Relaxed crystal structures

KGaCr2O8 (C2/m), relaxed in r2SCAN+rVV10:
{"group": "C2/m", "cell": {"a": 8.352, "b": 5.443, "c": 7.566, "beta": 96.41}, "sites": [["K", "2a", 0, 0, 0], ["Ga", "2c", 0, 0, 0.5], ["Cr", "4i", 0.3823, 0, 0.7047], ["O", "4i", 0.2344, 0, 0.5441], ["O", "4i", 0.3193, 0, 0.896], ["O", "8j", 0.0071, 0.2486, 0.3144]]}

HgCrO4 (Pmn21), relaxed in r2SCAN+rVV10:
{"group": "Pmn2_1", "cell": {"a": 6.724, "b": 5.174, "c": 4.825}, "sites": [["Hg", "2a", 0, 0.6662, 0.5], ["Cr", "2a", 0, 0.1731, -0.0482], ["O", "4b", 0.1974, 0.3344, 0.0711], ["O", "2a", 0, 0.1774, 0.6168], ["O", "2a", 0, 0.8733, 0.0478]]}

CdCrO4 (Pmn21), relaxed in r2SCAN+rVV10:
{"group": "Pmn2_1", "cell": {"a": 6.59, "b": 4.914, "c": 4.868}, "sites": [["Cd", "2a", 0, 0.5908, 0.5], ["Cr", "2a", 0, 0.1462, 0.0323], ["O", "4b", 0.2003, 0.301, 0.1643], ["O", "2a", 0, 0.1758, 0.6984], ["O", "2a", 0, 0.8248, 0.1137]]}

HgCrO4 (I41/amd), relaxed in r2SCAN+rVV10:
{"group": "I4_1/amd", "origin": 2, "cell": {"a": 6.95, "c": 6.613}, "sites": [["Hg", "4a", 0, 0.75, 0.125], ["Cr", "4b", 0, 0.25, 0.375], ["O", "16h", 0, 0.4393, 0.2261]]}

HgZnCr2O8 (C2/m), relaxed in r2SCAN+rVV10:
{"group": "C2/m", "cell": {"a": 8.422, "b": 5.584, "c": 6.68, "beta": 89.22}, "sites": [["Hg", "2a", 0, 0, 0], ["Zn", "2c", 0, 0, 0.5], ["Cr", "4i", 0.3643, 0, 0.2649], ["O", "4i", 0.2719, 0, 0.0544], ["O", "4i", 0.2403, 0, 0.4503], ["O", "8j", 0.4772, 0.2473, 0.2768]]}

HgCrO4 (C2/c), relaxed in r2SCAN+rVV10:
{"group": "I2/a", "cell": {"a": 6.332, "b": 7.424, "c": 7.408, "beta": 111.6}, "sites": [["Hg", "4e", 0.25, 0.8154, 0], ["Cr", "4e", 0.25, 0.3235, 0], ["O", "8f", 0.4864, 0.1901, 0.0892], ["O", "8f", 0.235, 0.448, 0.1694]]}

MgHgCr2O8 (C2/m), relaxed in r2SCAN+rVV10:
{"group": "C2/m", "cell": {"a": 8.483, "b": 5.58, "c": 6.689, "beta": 89.46}, "sites": [["Hg", "2a", 0, 0, 0], ["Mg", "2c", 0, 0, 0.5], ["Cr", "4i", 0.3629, 0, 0.2617], ["O", "4i", 0.2726, 0, 0.0502], ["O", "4i", 0.2383, 0, 0.444], ["O", "8j", 0.4747, 0.2473, 0.2756]]}

HgCdCr2O8 (C2/m), relaxed in r2SCAN+rVV10:
{"group": "C2/m", "cell": {"a": 8.598, "b": 5.715, "c": 6.977, "beta": 89.77}, "sites": [["Hg", "2a", 0, 0, 0], ["Cd", "2c", 0, 0, 0.5], ["Cr", "4i", 0.3672, 0, 0.2524], ["O", "4i", 0.2651, 0, 0.0585], ["O", "4i", 0.2575, 0, 0.4404], ["O", "8j", 0.4784, 0.2408, 0.2555]]}

HgZnCr2O8 (C2/m), relaxed in r2SCAN:
{"group": "C2/m", "cell": {"a": 8.524, "b": 5.584, "c": 6.76, "beta": 89.99}, "sites": [["Hg", "2a", 0, 0, 0], ["Zn", "2c", 0, 0, 0.5], ["Cr", "4i", 0.3596, 0, 0.2656], ["O", "4i", 0.2662, 0, 0.057], ["O", "4i", 0.2374, 0, 0.447], ["O", "8j", 0.4712, 0.2472, 0.2779]]}

HgZnCr2O8 (P-1), relaxed in r2SCAN+rVV10:
{"group": "P-1", "cell": {"a": 5.355, "b": 4.983, "c": 7.179, "alpha": 75.81, "beta": 73.37, "gamma": 61.99}, "sites": [["Zn", "1a", 0, 0, 0], ["Hg", "1h", 0.5, 0.5, 0.5], ["Cr", "2i", 0.2965, 0.2323, 0.2282], ["O", "2i", 0.2784, 0.3056, 0.4509], ["O", "2i", 0.0691, 0.0866, 0.254], ["O", "2i", 0.2154, 0.5443, 0.0765], ["O", "2i", 0.6258, -0.0164, 0.1533]]}

HgZnCr2O8 (Pm), relaxed in r2SCAN+rVV10:
{"group": "Pm", "cell": {"a": 4.878, "b": 6.385, "c": 4.84, "beta": 93.52}, "sites": [["Hg", "1a", 0.63, 0, 0.5], ["Zn", "1b", 0.4455, 0.5, 1.0032], ["Cr", "1a", 0.1781, 0, 1.0198], ["Cr", "1b", 0.869, 0.5, 0.5689], ["O", "2c", 0.3368, 0.2158, 0.1416], ["O", "2c", 0.7156, 0.2991, 0.7078], ["O", "1a", 0.18, 0, 0.6833], ["O", "1a", 0.863, 0, 0.109], ["O", "1b", 0.8082, 0.5, 0.2331], ["O", "1b", 0.198, 0.5, 0.6586]]}
